Relaxed surfaces of GaCGeN (P3m1)

Miller indices refer to the conventional cell with roughly a = 3.2 Å, c = 5.3 Å. A slab's termination, or an adsorbate's site, needn't be the most stable one. Unless it was free, the lattice is the bulk crystal's, which may come from another functional.

A (10-13) slab (14 C, 14 Ga, 14 Ge and 14 N atoms), relaxed in r2SCAN with the first 24 atoms held:
56
Lattice="6.4059 0 0 1.6015 9.8364 0 0 0 23.2807" pbc="T T F"
Ge 3.203 5.765 9.928
Ge 6.406 5.765 9.928
N 1.601 9.137 10.075
N 4.804 9.137 10.075
Ga 1.601 0.454 10.172
Ga 4.804 0.454 10.172
C 3.203 3.874 10.395
C 6.406 3.874 10.395
Ge 1.601 3.419 11.407
Ge 4.804 3.419 11.407
N 3.203 6.79 11.554
N 6.406 6.79 11.554
Ga 1.601 7.944 11.651
Ga 4.804 7.944 11.651
C 1.601 1.527 11.874
C 4.804 1.527 11.874
Ge 3.203 1.072 12.886
Ge 6.406 1.072 12.886
N 1.601 4.443 13.033
N 4.804 4.443 13.033
Ga 3.203 5.597 13.13
Ga 6.406 5.597 13.13
C 1.601 9.017 13.353
C 4.804 9.017 13.353
Ge 1.825 0.641 6.985
N 3.193 4.015 7.117
N 6.409 4.007 7.103
Ge 4.329 0.513 7.196
Ga 1.595 4.921 7.404
Ga 4.805 4.89 7.396
C 6.424 8.602 7.463
C 3.206 8.716 7.598
Ge 1.596 8.138 8.393
Ge 4.816 8.054 8.351
N 1.594 1.691 8.613
N 4.797 1.689 8.592
Ga 6.411 2.815 8.62
Ga 3.185 2.857 8.654
C 1.603 6.25 8.916
C 4.807 6.208 8.915
Ge 3.202 8.492 14.405
Ge 6.405 8.569 14.354
N 6.405 2.066 14.476
N 3.198 2.22 14.607
Ga 1.538 3.263 14.596
Ga 4.862 3.253 14.599
C 6.411 6.737 14.773
C 3.198 6.572 14.969
Ga 3.197 0.696 15.8
Ga 6.408 0.659 15.786
C 7.055 4.359 16.038
Ge 4.913 6.223 15.957
Ge 1.486 6.256 16.038
N 3.21 9.628 15.968
N 6.395 9.65 15.96
C 5.747 4.34 16.056

A (10-13) slab (14 C, 14 Ga, 14 Ge and 14 N atoms), relaxed in r2SCAN with the first 24 atoms held:
56
Lattice="6.4059 0 0 1.6015 9.8364 0 0 0 23.2807" pbc="T T F"
Ge 3.203 5.765 9.928
Ge 6.406 5.765 9.928
N 1.601 9.137 10.075
N 4.804 9.137 10.075
Ga 1.601 0.454 10.172
Ga 4.804 0.454 10.172
C 3.203 3.874 10.395
C 6.406 3.874 10.395
Ge 1.601 3.419 11.407
Ge 4.804 3.419 11.407
N 3.203 6.79 11.554
N 6.406 6.79 11.554
Ga 1.601 7.944 11.651
Ga 4.804 7.944 11.651
C 1.601 1.527 11.874
C 4.804 1.527 11.874
Ge 3.203 1.072 12.886
Ge 6.406 1.072 12.886
N 1.601 4.443 13.033
N 4.804 4.443 13.033
Ga 3.203 5.597 13.13
Ga 6.406 5.597 13.13
C 1.601 9.017 13.353
C 4.804 9.017 13.353
Ge 1.822 0.64 6.979
N 3.194 4.016 7.12
N 6.408 4.009 7.106
Ge 4.344 0.524 7.173
Ga 1.595 4.921 7.407
Ga 4.805 4.891 7.399
C 6.423 8.611 7.475
C 3.207 8.714 7.591
Ge 4.817 8.058 8.35
Ge 1.597 8.139 8.393
N 1.593 1.689 8.613
N 4.797 1.687 8.596
Ga 6.41 2.813 8.619
Ga 3.186 2.853 8.653
C 4.807 6.212 8.918
C 1.603 6.251 8.918
Ge 3.201 8.498 14.405
Ge 6.404 8.59 14.36
N 6.405 2.06 14.479
N 3.189 2.216 14.602
Ga 4.858 3.233 14.605
Ga 1.532 3.269 14.609
C 6.434 6.762 14.793
C 3.182 6.571 14.956
Ga 3.191 0.702 15.802
Ga 6.408 0.661 15.795
Ge 4.898 6.152 15.775
C 5.726 4.349 16.048
C 7.05 4.414 16.001
N 3.209 9.625 15.972
N 6.391 9.659 15.97
Ge 1.492 6.289 16.13
